Relaxed crystal structures

Cs2GeS4 (C2/m), relaxed in r2SCAN+rVV10:
{"group": "C2/m", "cell": {"a": 14.683, "b": 7.335, "c": 9.771, "beta": 122.39}, "sites": [["Cs", "4i", 0.0841, 0, 0.3496], ["Cs", "4i", 0.336, 0, 0.212], ["Ge", "4i", 0.3428, 0, 0.7966], ["S", "4i", 0.1858, 0, 0.7647], ["S", "4i", 0.3746, 0, 0.6067], ["S", "8j", 0.0796, 0.256, 0.0309]]}

Sr2GeS4 (P21), relaxed in r2SCAN+rVV10:
{"group": "P2_1", "cell": {"a": 6.676, "b": 6.753, "c": 8.178, "beta": 108.25}, "sites": [["Sr", "2a", 0.2177, 0.235, 0.5519], ["Sr", "2a", 0.2661, 0.2295, 0.0676], ["Ge", "2a", 0.2272, 0.7604, 0.3003], ["S", "2a", 0.4046, 0.7934, 0.5762], ["S", "2a", 0.4222, 0.783, 0.1269], ["S", "2a", 1.0237, 0.4958, 0.2452], ["S", "2a", 0.989, 1.0001, 0.2341]]}
